Relaxed surfaces of In31NbSe32 (R3m)

Miller indices refer to the conventional cell with roughly a = 16.0 Å, c = 24.8 Å. A slab's termination, or an adsorbate's site, needn't be the most stable one. Unless it was free, the lattice is the bulk crystal's, which may come from another functional.

A (0001) slab (62 In, 2 Nb and 64 Se atoms, net moment 4 μB), relaxed in r2SCAN+rVV10 with the first 49 atoms held:
128
Lattice="16.0587 0 0 -8.0293 13.9072 0 0 0 29.6814" pbc="T T F"
Se 0 0 12.717
Se 4.032 0.009 12.686
Se 12.027 0.009 12.686
Se 2.024 3.487 12.686
Se 6.094 3.519 12.671
Se 9.964 3.519 12.671
Se 14.035 3.487 12.686
Se 8.029 6.87 12.671
Se 6.021 10.411 12.686
Se 10.038 10.411 12.686
Se 8.029 0.012 12.788
Se 0 6.939 12.766
Se 4.025 6.947 12.788
Se 12.033 6.947 12.788
Se -2.02 10.438 12.766
Se 2.02 10.438 12.766
Nb 8.029 4.636 13.945
Se 0 9.271 15.737
Se 0 2.228 15.777
Se 4.014 2.318 15.763
Se 12.044 2.318 15.763
Se 8.029 2.433 15.796
Se 6.121 5.737 15.796
Se 9.937 5.737 15.796
Se -2.01 5.772 15.751
Se 2.01 5.772 15.751
Se -4.035 9.28 15.751
Se 4.035 9.28 15.751
Se 8.029 9.272 15.763
Se -6.1 12.793 15.777
Se -2.025 12.762 15.751
Se 2.025 12.762 15.751
Se 6.1 12.793 15.777
In -1.94 3.42 17.001
In 1.94 3.42 17.001
In -3.973 6.978 16.999
In 0 6.953 17.01
In 3.973 6.978 16.999
In -2.008 10.431 17.01
In 2.008 10.431 17.01
In -6.037 10.517 17.001
In 6.037 10.517 17.001
In -4.097 13.877 17.001
In 0 13.859 16.999
In 4.097 13.877 17.001
In 5.947 3.434 17.123
In 10.111 3.434 17.123
In 8.029 7.04 17.123
In 0 0 17.683
Se 0 0 7.377
Se -2.011 3.485 7.41
Se 2.011 3.485 7.41
Se -4.007 6.958 7.431
Se 0 6.974 7.444
Se 4.007 6.958 7.431
Se -6.016 10.423 7.41
Se -1.99 10.42 7.444
Se 1.99 10.42 7.444
Se 6.016 10.423 7.41
Se -4.005 13.906 7.41
Se 0 13.898 7.431
Se 4.005 13.906 7.41
Se 6.107 3.526 7.462
Se 9.952 3.526 7.462
Se 8.029 6.856 7.462
In 2.005 1.158 8.647
In 6.024 1.226 8.64
In 10.034 1.226 8.64
In 14.053 1.158 8.647
In 4.074 4.605 8.64
In 11.985 4.605 8.64
In 6.079 8.077 8.64
In 9.98 8.077 8.64
In 8.029 11.592 8.647
In 0 4.636 8.663
In -2.021 8.104 8.714
In 2.021 8.104 8.714
In -4.015 11.589 8.663
In 0 11.605 8.714
In 4.015 11.589 8.663
In 8.029 4.636 9.328
In 2.007 1.159 11.43
In 6.082 1.172 11.433
In 9.976 1.172 11.433
In 14.052 1.159 11.43
In 0 4.642 11.44
In 4.056 4.682 11.433
In 12.003 4.682 11.433
In 6.003 8.054 11.433
In 10.056 8.054 11.433
In -4.009 11.586 11.44
In 4.009 11.586 11.44
In 8.029 11.59 11.43
In -2.014 8.109 11.503
In 2.014 8.109 11.503
In 0 11.597 11.503
In 4.018 0.013 19.79
In 8.029 0.033 19.8
In 12.041 0.013 19.79
In 2.02 3.473 19.79
In 14.039 3.473 19.79
In 4.043 6.937 19.8
In 12.015 6.937 19.8
In 0 6.961 19.794
In -2.001 10.427 19.794
In 2.001 10.427 19.794
In 6.032 10.421 19.79
In 10.027 10.421 19.79
In 6.011 3.47 19.9
In 10.048 3.47 19.9
In 8.029 6.966 19.9
Nb 0 0 20.492
Se 3.986 2.301 21.127
Se 8.029 2.307 21.145
Se 12.073 2.301 21.127
Se -2.017 5.797 21.061
Se 2.017 5.797 21.061
Se 6.012 5.8 21.145
Se 10.046 5.8 21.145
Se -4.017 9.262 21.061
Se 0 9.271 21.083
Se 4.017 9.262 21.061
Se 8.029 9.305 21.127
Se -2.001 12.755 21.061
Se 2.001 12.755 21.061
Se 0 2.405 21.222
Se -5.946 12.704 21.222
Se 5.946 12.704 21.222

A (10-14) slab (62 In, 2 Nb and 64 Se atoms, net moment 4 μB), relaxed in r2SCAN+rVV10 with the first 74 atoms held:
128
Lattice="16.0587 0 0 0 20.3349 0 0 0 29.6783" pbc="T T F"
Se 0 13.986 11.677
Se 3.994 13.973 11.669
Se 8.029 13.976 11.653
Se 12.065 13.973 11.669
In 4.057 16.585 11.863
In 8.029 16.612 11.862
In 12.002 16.585 11.863
In 0 16.579 12.001
Se 2.024 5.316 12.205
Se 6.094 5.281 12.204
Se 9.964 5.281 12.204
Se 14.035 5.316 12.205
In 6.01 0.645 12.948
In 10.048 0.645 12.948
In 2.02 0.638 13.062
In 14.038 0.638 13.062
Se 1.93 10.781 13.135
Se 6.004 10.799 13.098
Se 10.055 10.799 13.098
Se 14.129 10.781 13.135
In 1.992 13.359 13.317
In 6.022 13.441 13.289
In 10.037 13.441 13.289
In 14.067 13.359 13.317
Se 8.029 2.225 13.58
Se 0 2.202 13.695
Se 4.025 2.203 13.718
Se 12.033 2.203 13.718
Nb 8.029 4.786 13.824
In 4.004 17.764 14.407
In 8.029 17.751 14.4
In 12.055 17.764 14.407
Se 4.014 7.646 14.531
Se 12.044 7.646 14.531
Se 0 7.733 14.507
In 0 17.782 14.499
Se 8.029 7.554 14.608
In 3.932 10.295 14.696
In 8.029 10.311 14.687
In 12.127 10.295 14.696
Se 6.021 19.338 15.047
Se 10.038 19.338 15.047
Se 2.02 19.346 15.131
Se 14.039 19.346 15.131
In 0 10.547 15.33
In 1.949 14.565 15.835
In 6.025 14.585 15.826
In 10.034 14.585 15.826
In 14.11 14.565 15.835
Se 2.01 4.491 15.938
Se 14.049 4.491 15.938
Se 6.121 4.541 15.964
Se 9.937 4.541 15.964
In 1.94 7.148 16.112
In 14.119 7.148 16.112
In 5.947 7.186 16.229
In 10.111 7.186 16.229
Se 3.997 16.141 16.485
Se 12.061 16.141 16.485
Se 8.029 16.162 16.51
Se 0 16.18 16.58
In 3.968 11.376 17.271
In 8.029 11.406 17.269
In 12.09 11.376 17.271
Se 0 1.294 17.361
Se 4.035 1.292 17.378
Se 8.029 1.304 17.385
Se 12.023 1.292 17.378
In 0 3.931 17.57
In 3.973 3.904 17.571
In 12.086 3.904 17.571
In 8.029 3.898 17.709
Se 6.005 12.969 17.913
Se 10.053 12.969 17.913
Se 5.896 3.524 7.397
Se 10.162 3.524 7.397
Se 2.026 3.74 7.929
Se 14.032 3.74 7.929
In 8.029 2.512 8.109
In 0 2.429 8.436
Se 3.988 0.017 8.844
Se 12.071 0.017 8.844
Se 8.029 20.31 8.787
Se 0 20.226 8.904
In 4.111 2.687 9.033
In 11.948 2.687 9.033
Se 6.037 17.174 10.229
Se 10.021 17.174 10.229
Se 1.983 17.16 10.33
Se 14.075 17.16 10.33
In 6.011 19.826 10.41
In 10.047 19.826 10.41
In 2.051 19.801 10.538
In 14.007 19.801 10.538
In 3.993 3.772 11.599
In 12.066 3.772 11.599
In 0 4.005 11.824
Nb 0 11.684 17.9
Se 2.072 13.095 18.09
Se 13.987 13.095 18.09
In 6.092 19.884 18.441
In 9.967 19.884 18.441
In 2.026 8.23 18.683
In 14.033 8.23 18.683
In 6.023 8.275 18.787
In 10.036 8.275 18.787
In 2.043 0.617 18.902
In 14.016 0.617 18.902
Se 3.991 9.848 19.419
Se 12.067 9.848 19.419
Se 8.029 9.872 19.412
Se 0 9.791 19.547
In 0 5.124 20.118
In 4.096 5.103 20.114
In 11.962 5.103 20.114
In 8.029 5.069 20.221
In 6.056 1.668 20.808
In 10.003 1.668 20.808
Se 2.04 6.659 20.803
Se 14.019 6.659 20.803
Se 6.036 6.7 20.887
Se 10.022 6.7 20.887
In 2.014 2.406 21.057
In 14.044 2.406 21.057
Se 8.029 3.201 22.015
Se 4.159 3.394 22.123
Se 11.9 3.394 22.123
Se 0 3.554 22.335

A (01-12) slab (62 In, 2 Nb and 64 Se atoms, net moment 4 μB), relaxed in r2SCAN+rVV10 with the first 64 atoms held:
128
Lattice="12.475 0 0 0 16.0587 0 0 0 32.7744" pbc="T T F"
In 0.719 1.949 11.989
In 0.735 6.025 12.003
In 0.735 10.034 12.003
In 0.719 14.11 11.989
Se 6.899 6.019 12.115
Se 6.899 10.039 12.115
Se 6.896 1.908 12.171
In 5.168 4.057 12.236
In 5.168 12.002 12.236
Se 6.896 14.151 12.171
In 5.04 0 12.286
In 5.18 8.029 12.26
Se 0.759 3.997 13.693
Se 0.745 8.029 13.722
Se 0.759 12.061 13.693
Se 0.688 0 13.767
In 3.315 4.004 14.34
In 3.315 8.029 14.325
In 3.315 12.055 14.34
In 3.238 0 14.394
Se 9.352 0 14.382
Se 9.459 4.015 14.435
Se 9.459 12.043 14.435
Se 9.516 8.029 14.506
In 7.811 6.089 14.618
In 7.811 9.969 14.618
In 7.72 2.082 14.699
In 7.72 13.977 14.699
Se 3.364 6.021 16.038
Se 3.364 10.038 16.038
Se 3.29 2.02 16.08
Se 3.29 14.039 16.08
In 5.839 2.02 16.735
Se 12.041 2.025 16.743
In 5.946 6.01 16.695
Se 12 6.1 16.742
In 5.946 10.048 16.695
Se 12 9.959 16.742
In 5.839 14.038 16.735
Se 12.041 14.033 16.743
In 10.39 0 16.937
In 10.375 4.097 16.926
In 10.375 11.961 16.926
In 9.897 8.029 17.413
Se 5.891 0 18.421
Se 5.869 4.025 18.431
Se 6.005 8.029 18.396
Se 5.869 12.033 18.431
In 8.469 0 18.98
In 8.455 4.061 18.954
In 8.455 11.998 18.954
Se 2.169 0 19.068
Se 2.153 4.035 19.073
Se 2.151 8.029 19.087
Se 2.153 12.023 19.073
In 0.456 2.008 19.238
In 0.398 6.037 19.174
In 0.398 10.021 19.174
In 0.456 14.051 19.238
Se 8.496 6.094 20.638
Se 8.496 9.964 20.638
Se 8.509 2.024 20.67
Se 8.509 14.035 20.67
Nb 6.813 8.029 20.838
In 9.785 5.493 6.957
In 9.785 10.566 6.957
Se 1.754 5.972 7.406
Se 1.754 10.087 7.406
Se 1.43 2 7.457
Se 1.43 14.058 7.457
In 9.403 1.792 7.575
In 9.403 14.267 7.575
In 12.394 4.081 7.941
Se 8.9 8.029 7.928
In 12.394 11.977 7.941
In 11.977 0 8.34
In 0.421 8.029 8.295
Se 8.172 4.102 8.716
Se 8.172 11.956 8.716
Se 7.923 0 9.12
Se 4.247 0 9.746
Se 4.315 3.962 9.735
Se 4.323 8.029 9.745
Se 4.315 12.097 9.735
In 2.513 1.999 9.851
In 2.65 5.979 9.94
In 10.592 8.029 9.862
In 2.65 10.079 9.94
In 2.513 14.059 9.851
In 10.405 4.052 9.994
In 10.405 12.007 9.994
Nb 8.865 0 11.43
Se 10.589 1.932 11.483
Se 10.589 14.127 11.483
Se 10.576 6.09 11.611
Se 10.576 9.968 11.611
Se 4.766 6.038 21.319
Se 4.766 10.02 21.319
In 11.107 2.02 21.377
In 11.102 6.087 21.371
In 11.102 9.972 21.371
In 11.107 14.038 21.377
In 3.11 0 21.514
In 3.11 3.906 21.454
In 3.016 8.029 21.475
In 3.11 12.152 21.454
Se 4.839 1.974 21.695
Se 4.839 14.084 21.695
Se 11.174 0 23.108
Se 11.265 4.055 23.104
Se 11.265 12.003 23.104
Se 11.241 8.029 23.193
In 1.321 0 23.593
In 1.416 4.068 23.605
In 1.389 8.029 23.645
In 1.416 11.991 23.605
Se 6.538 8.029 23.684
In 4.898 5.977 24.002
In 4.898 10.082 24.002
In 4.625 2.009 24.409
In 4.625 14.05 24.409
Se 2.361 6.065 25.088
Se 2.361 9.993 25.088
Se 2.008 2.034 25.152
Se 5.98 4.041 25.153
Se 5.98 12.018 25.153
Se 2.008 14.025 25.152
Se 5.795 0 25.386
